Relaxed point defects in CdS (F-43m)

Each is one defect in a periodic cell, named by the atoms that it adds and removes. Nearby atoms may have rearranged, and its site needn't be the most stable one. Unless it was free, the lattice is the bulk crystal's, which may come from another functional.

One Cd vacancy (Cd31S32), relaxed in r2SCAN+rVV10:
63
Lattice="0 11.7022 0 -11.7022 0 0 -11.7022 11.7022 11.7022" pbc="T T T"
Cd -5.851 5.851 0.048
Cd -11.703 5.851 0.156
Cd -5.851 11.702 0.156
S -13.174 4.314 1.499
S -7.335 4.367 1.507
S -4.368 7.334 1.507
S -10.231 7.388 1.499
S -7.389 10.231 1.499
S -4.314 13.173 1.499
S -12.451 10.953 1.57
S -10.954 12.45 1.57
Cd -14.585 5.82 2.946
Cd -8.82 5.881 2.946
Cd -5.882 8.819 2.946
Cd -5.821 14.584 2.946
Cd -11.606 8.942 2.978
Cd -8.943 11.605 2.978
Cd -14.462 11.798 2.978
Cd -11.799 14.461 2.978
S -10.27 4.312 4.311
S -13.136 7.389 4.311
S -4.313 10.269 4.311
S -7.39 13.135 4.311
S -4.411 4.411 4.402
S -7.292 7.291 4.402
S -10.2 10.199 4.635
S -13.205 13.204 4.635
Cd -11.703 5.851 5.767
Cd -14.622 8.782 5.843
Cd -5.851 11.702 5.767
Cd -8.783 14.621 5.843
Cd -17.554 17.553 5.912
Cd -8.695 8.694 5.977
Cd -11.703 11.702 6.013
Cd -14.71 14.709 5.977
S -18.967 10.273 7.326
S -16.14 13.131 7.326
S -19.033 16.073 7.343
S -13.131 16.139 7.326
S -16.074 19.032 7.343
S -10.274 18.967 7.326
S -13.208 10.197 7.374
S -10.197 13.207 7.374
Cd -17.558 8.801 8.797
Cd -11.608 8.856 8.829
Cd -8.857 11.607 8.829
Cd -14.548 11.797 8.829
Cd -11.797 14.547 8.829
Cd -17.549 14.603 8.797
Cd -14.604 17.548 8.797
Cd -8.801 17.557 8.797
S -16.116 10.315 10.267
S -10.343 10.342 10.335
S -18.992 13.089 10.267
S -13.063 13.062 10.335
S -16.101 16.101 10.262
S -10.316 16.115 10.267
S -19.006 19.005 10.262
S -13.09 18.991 10.267
Cd -20.248 14.858 11.403
Cd -14.859 20.248 11.403
Cd -14.559 14.558 11.595
Cd -20.548 20.547 11.595
